Relaxed point defects in InSiS3 (R-3)

Each is one defect in a periodic cell, named by the atoms that it adds and removes. Nearby atoms may have rearranged, and its site needn't be the most stable one. Unless it was free, the lattice is the bulk crystal's, which may come from another functional.

One S vacancy (In14S41Si14), relaxed in r2SCAN+rVV10:
69
Lattice="3.1056 8.9651 -6.5054 -6.2112 7.1721 6.5054 6.2112 17.9303 6.5054" pbc="T T T"
S 2.075 10.729 -4.934
Si 3.106 12.52 -4.388
Si 6.192 17.942 -2.249
Si 3.107 12.527 -2.128
S 1.026 5.358 -1.575
S 1.048 8.938 -1.574
S 1.04 12.517 -1.577
S 4.136 14.311 -1.577
S 1.041 16.109 -1.584
S 4.15 17.914 -1.576
S 2.082 21.479 1.532
S -1.04 5.339 1.564
S 2.07 7.218 1.608
S -1.013 8.967 1.594
S -0.967 12.463 1.613
S 2.095 14.217 1.611
S -0.999 16.069 1.582
S 5.18 16.113 1.574
S 2.066 17.898 1.568
S -1.044 19.688 1.563
S 5.178 19.692 1.568
S 5.179 23.301 1.565
S 8.298 25.073 1.581
Si 2.947 9.211 2.001
Si -3.091 8.952 2.128
Si 0.026 14.28 2.147
Si 3.106 19.697 2.104
Si 6.222 25.079 2.124
In -3.098 5.35 3.237
In 0.023 7.135 3.231
In 3.113 16.129 3.238
In -0.004 21.544 3.204
In 6.19 21.504 3.245
In 3.061 23.317 3.22
In 3.106 26.843 3.213
In -3.117 12.524 3.261
In -3.097 16.115 3.251
In -0.001 17.924 3.257
In 6.212 28.656 3.255
In -0.052 10.715 3.368
In 3.154 12.573 3.391
Si -3.113 8.927 4.387
Si 0.005 14.321 4.407
Si 3.097 19.714 4.362
Si 6.212 25.085 4.385
S -5.18 8.941 4.926
S -2.063 14.315 4.934
S 1.049 16.111 4.925
S -2.074 17.905 4.931
S 4.131 17.925 4.921
S 1.029 19.733 4.902
S 4.118 21.511 4.903
S 0.997 23.341 4.889
S 4.151 25.092 4.928
S 1.035 26.864 4.927
S 4.13 28.656 4.918
S -2.111 10.729 4.972
S 1.034 12.531 4.981
S 4.169 14.375 4.97
S -1.1 16.135 8.111
S 2.095 17.907 8.068
S -1.078 19.696 8.099
S 2.049 21.478 8.071
S 2.088 25.093 8.074
S 2.079 28.667 8.087
Si -0.016 21.485 8.627
In 0.006 25.085 9.756
Si 0.017 21.493 10.886
S 1.052 23.281 11.428
